Relaxed structures: P42/mnm TaO2(110) on P6/mmm LaZn5(0001)

5 cells of TaO2(110) on 4 of LaZn5(0001), with [1-1-2] along [1-100]; the film is strained by +3.8% and −2.1% in the plane and −0.1% along its normal. The learned potential PET-MAD placed the film on the substrate, for up to three pairs of terminations. DFT then relaxed up to 6 Å on each side of the interface, with the rest of the substrate held and the rest of the film rigid, and the same atoms of each slab alone.

The interface (12 La, 80 O, 40 Ta and 60 Zn atoms), relaxed in r2SCAN+rVV10:
192
Lattice="0 9.3701 0 -10.8196 0 0 0 0 38.4" pbc="T T F"
Zn -9.467 2.348 6.554
Zn -6.767 2.34 6.555
Zn -4.057 2.348 6.554
Zn -1.357 2.34 6.555
Zn -5.41 4.683 6.556
Zn 0 4.683 6.556
Zn -9.471 7.025 6.555
Zn -6.762 7.034 6.554
Zn -4.062 7.025 6.555
Zn -1.352 7.034 6.554
Zn -8.115 9.368 6.556
Zn -2.705 9.368 6.556
La -10.818 0.001 8.645
La -5.409 0.001 8.645
La -8.113 4.686 8.645
La -2.704 4.686 8.645
Zn -8.117 1.562 8.721
Zn -2.707 1.562 8.721
Zn -5.409 3.123 8.72
Zn 0.001 3.123 8.72
Zn -5.412 6.247 8.721
Zn -0.002 6.247 8.721
Zn -8.114 7.808 8.72
Zn -2.704 7.808 8.72
Zn -8.114 0 10.766
Zn -2.705 0 10.766
Zn -9.467 2.344 10.768
Zn -6.761 2.341 10.768
Zn -4.057 2.344 10.768
Zn -1.351 2.341 10.768
Zn -5.41 4.685 10.766
Zn 0 4.685 10.766
Zn -9.466 7.026 10.768
Zn -6.762 7.029 10.768
Zn -4.056 7.026 10.768
Zn -1.352 7.029 10.768
Zn -5.474 3.104 12.836
La -2.701 4.669 12.819
Zn -8.136 7.845 12.847
Zn -2.698 1.521 12.892
Zn -8.068 1.601 12.854
Zn -10.81 3.158 12.892
La -8.106 4.725 12.874
Zn -5.361 6.238 12.867
Zn 0 6.252 12.903
Zn -2.728 7.779 12.906
La -5.397 9.355 12.878
La -0.015 9.362 12.883
Zn -4.07 2.57 14.818
Zn -8.044 0.031 14.921
Zn -9.473 2.166 14.868
Zn -1.378 2.373 14.937
Zn -6.748 7.024 14.905
Zn -5.442 4.698 14.967
Zn -10.794 4.857 15.045
Zn -9.328 7.048 14.999
Zn -1.413 6.964 14.961
Zn -6.769 2.361 15.066
Zn -4.128 6.965 15.088
Zn -2.69 9.166 15.061
Zn -3.368 1.411 16.715
Zn -10.169 3.32 16.805
Zn -0.006 6.864 17.06
Zn -8.791 8.409 17.149
La -5.78 9.004 17.099
Zn -5.411 2.963 17.229
La -7.665 5.002 17.152
La -0.458 0.56 17.304
Zn -8.141 1.701 17.32
La -2.354 4.25 17.269
Zn -2.514 7.337 17.302
Zn -4.713 5.864 17.383
O -2.51 1.388 18.512
O -0.452 3.301 18.486
O -9.319 5.263 18.827
O -6.984 7.171 18.875
O -4.777 8.893 19.085
O -0.248 0.655 19.819
O -2.818 4.012 19.79
Ta -8.959 0.662 19.946
Ta -4.933 4.286 19.909
O -6.954 4.587 19.883
Ta -0.704 7.812 19.946
Ta -6.957 2.429 20.043
Ta -3.577 0.725 20.096
Ta -1.5 2.378 20.08
Ta -10.381 4.129 20.134
O -0.715 5.776 20.1
Ta -2.75 6.183 20.102
Ta -8.242 6.326 20.065
O -9.378 7.874 20.11
O -4.896 2.161 20.151
O -9.046 2.685 20.175
O -2.586 8.322 20.215
O -7.071 0.182 20.321
O -4.849 6.361 20.404
Ta -5.83 8.019 20.607
O -9.231 5.205 21.512
O -2.531 1.51 21.62
O -7.215 6.914 21.601
O -4.6 9.189 21.596
O -0.578 3.274 21.658
O -9.197 0.615 22.007
O -4.776 4.205 21.951
O -0.543 8.02 22.002
O -7.004 2.407 22.081
O -2.625 6.149 22.119
Ta -8.148 1.422 23.533
Ta -5.876 3.431 23.514
Ta -3.774 5.094 23.524
Ta -9.192 5.199 23.51
Ta -6.87 7.189 23.52
Ta -1.549 7.188 23.543
Ta -10.225 8.94 23.504
Ta -4.923 8.85 23.518
O -0.664 1.264 23.615
Ta -2.685 1.447 23.569
O -4.658 1.705 23.593
O -9.177 3.155 23.573
O -2.501 3.495 23.607
Ta -0.386 3.455 23.585
O -7.101 5.01 23.551
O -0.399 5.525 23.601
O -4.863 6.742 23.594
O -9.014 7.344 23.564
O -2.787 8.78 23.615
O -6.908 9.301 23.595
O -9.152 0.531 25.043
O -6.989 2.405 25.043
O -4.825 4.279 25.043
O -2.661 6.154 25.043
O -0.497 8.027 25.043
O -2.66 1.47 25.546
O -0.496 3.344 25.546
O -9.152 5.218 25.546
O -6.988 7.092 25.546
O -4.824 8.966 25.546
Ta -3.743 0.533 26.989
Ta -1.579 2.408 26.989
Ta -10.235 4.282 26.989
Ta -8.071 6.155 26.989
Ta -5.907 8.03 26.989
O -7.095 0.293 27.107
Ta -9.152 0.534 27.066
O -0.393 0.774 27.116
O -4.931 2.167 27.107
Ta -6.988 2.408 27.066
O -9.048 2.648 27.116
O -2.768 4.041 27.107
Ta -4.824 4.282 27.066
O -6.885 4.522 27.116
O -0.604 5.915 27.107
Ta -2.661 6.156 27.066
O -4.721 6.396 27.116
O -9.259 7.789 27.107
Ta -0.497 8.03 27.066
O -2.557 8.27 27.116
O -2.666 1.476 28.526
O -0.502 3.35 28.526
O -9.158 5.224 28.526
O -6.994 7.098 28.526
O -4.83 8.972 28.526
O -9.144 0.523 29.199
O -6.98 2.398 29.199
O -4.816 4.271 29.199
O -2.652 6.146 29.199
O -0.488 8.02 29.199
Ta -2.651 1.463 30.373
Ta -0.487 3.337 30.373
Ta -9.143 5.211 30.373
Ta -6.979 7.085 30.373
Ta -4.815 8.959 30.373
Ta -8.059 1.455 30.682
Ta -5.895 3.329 30.682
Ta -3.732 5.203 30.682
Ta -1.568 7.077 30.682
Ta -10.223 8.951 30.682
O -0.671 1.277 30.792
O -4.633 1.641 30.807
O -9.327 3.151 30.792
O -2.469 3.515 30.807
O -7.163 5.025 30.792
O -0.305 5.389 30.807
O -4.999 6.899 30.792
O -8.961 7.263 30.807
O -2.835 8.773 30.792
O -6.797 9.137 30.807
O -9.152 0.531 31.932
O -6.988 2.405 31.932
O -4.824 4.279 31.932
O -2.66 6.154 31.932
O -0.496 8.027 31.932

The strained slab of P42/mnm TaO2(110) alone (80 O and 40 Ta atoms), relaxed in r2SCAN+rVV10:
120
Lattice="0 9.3701 0 -10.8196 0 0 0 0 26.88" pbc="T T F"
O -4.716 8.979 6.84
O -2.593 1.556 6.89
O -0.495 3.459 6.886
O -9.078 5.329 6.919
O -6.938 7.106 6.911
O -7.101 0.414 8.024
O -8.923 2.673 8.035
O -2.796 4.248 8.048
O -0.677 6.097 7.994
O -4.521 6.341 7.996
Ta -5.923 8.192 8.045
O -2.412 8.194 8.027
Ta -3.63 0.541 8.094
Ta -10.106 4.271 8.058
O -0.355 0.98 8.191
O -4.867 2.087 8.161
Ta -1.575 2.532 8.164
Ta -8.009 6.23 8.242
O -9.159 7.838 8.242
Ta -9.205 0.544 8.296
Ta -4.885 4.21 8.267
O -6.87 4.608 8.281
Ta -0.327 8.226 8.271
Ta -6.831 2.531 8.361
Ta -2.602 6.222 8.412
O -4.747 8.955 9.533
O -2.618 1.52 9.592
O -0.447 3.486 9.575
O -9.193 5.275 9.595
O -6.831 7.208 9.582
O -9.103 0.602 10.211
O -4.721 4.257 10.163
O -0.45 8.167 10.175
O -6.934 2.481 10.273
O -2.585 6.222 10.264
O -7.071 5.145 11.625
O -4.843 6.851 11.648
O -8.898 7.379 11.643
O -0.626 1.335 11.658
Ta -2.697 1.449 11.686
Ta -8.041 1.498 11.748
O -4.671 1.81 11.658
O -9.152 3.162 11.66
Ta -5.83 3.526 11.713
O -2.459 3.538 11.658
Ta -0.36 3.477 11.678
Ta -9.179 5.224 11.688
Ta -3.709 5.168 11.725
O -0.39 5.538 11.657
Ta -6.819 7.25 11.683
Ta -1.433 7.239 11.745
O -2.708 8.768 11.652
Ta -10.182 9.011 11.697
Ta -4.769 9.018 11.65
O -6.829 9.296 11.657
O -9.086 0.602 13.198
O -6.922 2.476 13.198
O -4.758 4.35 13.198
O -2.594 6.224 13.198
O -0.43 8.098 13.198
O -2.594 1.54 13.701
O -0.43 3.414 13.701
O -9.086 5.288 13.701
O -6.922 7.162 13.701
O -4.758 9.036 13.701
Ta -3.676 0.604 15.144
Ta -1.512 2.478 15.144
Ta -10.168 4.352 15.144
Ta -8.004 6.226 15.144
Ta -5.84 8.1 15.144
Ta -9.086 0.604 15.221
Ta -6.922 2.478 15.221
Ta -4.758 4.352 15.221
Ta -2.594 6.226 15.221
Ta -0.43 8.1 15.221
O -7.029 0.363 15.262
O -0.326 0.844 15.271
O -4.865 2.237 15.262
O -8.982 2.718 15.271
O -2.701 4.111 15.262
O -6.818 4.592 15.271
O -0.537 5.985 15.262
O -4.654 6.466 15.271
O -9.193 7.859 15.262
O -2.49 8.34 15.271
O -2.599 1.546 16.681
O -0.435 3.42 16.681
O -9.091 5.294 16.681
O -6.927 7.168 16.681
O -4.763 9.042 16.681
O -9.077 0.594 17.354
O -6.913 2.468 17.354
O -4.749 4.342 17.354
O -2.586 6.216 17.354
O -0.422 8.09 17.354
Ta -2.585 1.533 18.528
Ta -0.421 3.407 18.528
Ta -9.076 5.281 18.528
Ta -6.912 7.155 18.528
Ta -4.748 9.029 18.528
Ta -7.993 1.525 18.837
Ta -5.829 3.399 18.837
Ta -3.665 5.273 18.837
Ta -1.501 7.147 18.837
Ta -10.157 9.021 18.837
O -0.605 1.347 18.947
O -9.261 3.221 18.947
O -7.097 5.095 18.947
O -4.933 6.969 18.947
O -2.769 8.843 18.947
O -4.567 1.711 18.962
O -2.403 3.585 18.962
O -0.239 5.459 18.962
O -8.895 7.333 18.962
O -6.731 9.207 18.962
O -9.085 0.602 20.087
O -6.921 2.476 20.087
O -4.757 4.35 20.087
O -2.594 6.224 20.087
O -0.43 8.098 20.087

The interface (12 La, 80 O, 40 Ta and 60 Zn atoms), relaxed in r2SCAN+rVV10:
192
Lattice="0 9.3701 0 -10.8196 0 0 0 0 38.4" pbc="T T F"
Zn -8.111 1.568 6.647
Zn -2.701 1.568 6.647
Zn -5.41 3.121 6.644
Zn 0 3.121 6.644
Zn -10.816 6.253 6.647
Zn -5.406 6.253 6.647
Zn -8.115 7.806 6.644
Zn -2.705 7.806 6.644
La -5.409 0.002 6.654
La 0.001 0.002 6.654
La -8.114 4.687 6.654
La -2.704 4.687 6.654
Zn -8.124 0 8.732
Zn -2.714 0 8.732
Zn -9.471 2.341 8.734
Zn -6.762 2.342 8.738
Zn -4.061 2.341 8.734
Zn -1.352 2.342 8.738
Zn -5.419 4.685 8.732
Zn -0.009 4.685 8.732
Zn -9.467 7.027 8.738
Zn -6.766 7.026 8.734
Zn -4.057 7.027 8.738
Zn -1.356 7.026 8.734
La -5.41 0.002 10.84
La 0 0.002 10.84
Zn -8.117 1.559 10.83
Zn -2.708 1.559 10.83
Zn -10.818 3.123 10.83
Zn -5.408 3.123 10.83
La -8.115 4.687 10.84
La -2.705 4.687 10.84
Zn -5.412 6.244 10.83
Zn -0.003 6.244 10.83
Zn -8.113 7.808 10.83
Zn -2.704 7.808 10.83
Zn -9.481 2.302 12.938
Zn -1.348 2.337 12.899
Zn -6.803 2.44 12.936
Zn -4.009 2.432 12.902
Zn -10.803 4.662 12.943
Zn -9.488 6.981 12.933
Zn -8.189 9.327 12.924
Zn -2.676 9.358 12.939
Zn -5.406 4.751 12.975
Zn -6.771 7.014 12.951
Zn -4.031 7.039 12.965
Zn -1.35 7.035 12.984
La -5.487 0.147 14.645
Zn -8.221 1.459 15.033
Zn -2.675 1.59 14.983
Zn -0.062 3.036 15.002
Zn -5.201 3.236 15.009
La -8.067 4.569 15.005
La -2.591 4.785 14.963
Zn -8.165 7.684 15.037
Zn -10.729 6.148 15.062
La -0.117 9.266 15.055
Zn -5.405 6.439 15.177
Zn -3.02 7.969 15.228
Zn -6.502 2.167 16.854
Zn -1.441 7.226 16.961
Zn -7.548 9.164 16.95
Zn -9.524 2.204 17.089
Zn -3.786 2.553 17.116
Zn -5.577 4.689 17.062
Zn -1.292 2.378 17.213
Zn -10.637 4.494 17.204
Zn -9.447 6.709 17.172
Zn -7.005 6.664 17.249
Zn -2.916 0.191 17.262
Zn -5.117 8.268 17.451
O -10.755 7.903 18.344
O -8.789 0.68 18.375
O -2.103 6.25 18.554
O -4.453 4.289 18.734
O -6.467 2.521 18.823
Ta -2.165 1.513 19.724
Ta -8.564 5.351 19.672
Ta -7.645 1.387 19.849
O -8.864 3.193 19.816
Ta -0.094 3.337 19.803
Ta -3.247 5.359 19.796
Ta -6.537 7.089 19.912
Ta -9.859 8.985 19.877
Ta -4.174 9.137 19.86
O -6.35 9.281 19.91
O -0.081 1.293 20.003
O -2.057 3.699 19.961
O -10.682 5.448 19.989
O -4.442 6.923 19.954
Ta -0.893 7.146 19.993
O -8.487 7.546 19.953
O -2.243 8.655 20.02
O -4.227 1.811 20.141
O -6.571 5.005 20.184
Ta -5.444 3.387 20.385
O -2.151 6.175 21.341
O -8.699 0.586 21.363
O -6.777 2.317 21.378
O -4.148 4.528 21.371
O -10.721 8.128 21.476
O -8.715 5.364 21.736
O -2.111 1.499 21.809
O -0.015 3.383 21.897
O -4.373 8.974 21.891
O -6.51 7.221 21.961
Ta -8.66 0.594 23.335
Ta -3.199 0.634 23.322
Ta -1.159 2.453 23.324
Ta -6.425 2.579 23.319
Ta -4.462 4.238 23.305
Ta -9.641 4.341 23.291
Ta -7.727 6.204 23.318
Ta -2.131 6.223 23.312
O -6.664 0.364 23.403
O -10.665 0.79 23.396
O -4.439 2.122 23.388
O -8.562 2.645 23.406
O -2.332 4.071 23.377
O -6.439 4.717 23.379
O -0.13 5.875 23.404
O -4.227 6.427 23.388
O -8.818 7.943 23.407
Ta -0.131 7.96 23.39
Ta -5.347 8.071 23.375
O -2.146 8.275 23.366
O -2.178 1.531 24.839
O -0.014 3.405 24.839
O -8.669 5.279 24.839
O -6.506 7.153 24.839
O -4.342 9.027 24.839
O -8.669 0.595 25.342
O -6.505 2.469 25.342
O -4.341 4.343 25.342
O -2.177 6.217 25.342
O -0.013 8.091 25.342
Ta -7.588 1.533 26.785
Ta -5.424 3.407 26.785
Ta -3.26 5.281 26.785
Ta -1.096 7.155 26.785
Ta -9.752 9.029 26.785
O -0.12 1.292 26.903
Ta -2.178 1.533 26.863
O -4.237 1.773 26.912
O -8.776 3.166 26.903
Ta -0.014 3.407 26.863
O -2.074 3.647 26.912
O -6.612 5.04 26.903
Ta -8.669 5.281 26.863
O -10.729 5.521 26.912
O -4.448 6.914 26.903
Ta -6.505 7.155 26.863
O -8.565 7.395 26.912
O -2.284 8.788 26.903
Ta -4.341 9.029 26.863
O -6.401 9.269 26.912
O -8.675 0.601 28.322
O -6.511 2.475 28.322
O -4.347 4.349 28.322
O -2.183 6.223 28.322
O -0.019 8.097 28.322
O -2.169 1.523 28.995
O -0.005 3.397 28.995
O -8.661 5.271 28.995
O -6.497 7.145 28.995
O -4.333 9.019 28.995
Ta -8.66 0.588 30.17
Ta -6.496 2.462 30.17
Ta -4.332 4.336 30.17
Ta -2.168 6.21 30.17
Ta -0.004 8.084 30.17
Ta -3.248 0.58 30.479
Ta -1.085 2.454 30.479
Ta -9.74 4.328 30.479
Ta -7.576 6.202 30.479
Ta -5.412 8.076 30.479
O -6.68 0.402 30.588
O -10.642 0.766 30.603
O -4.516 2.276 30.588
O -8.478 2.64 30.603
O -2.352 4.15 30.588
O -6.314 4.514 30.603
O -0.188 6.024 30.588
O -4.15 6.388 30.603
O -8.844 7.898 30.588
O -1.986 8.262 30.603
O -2.177 1.531 31.728
O -0.013 3.405 31.728
O -8.669 5.279 31.728
O -6.505 7.153 31.728
O -4.341 9.027 31.728
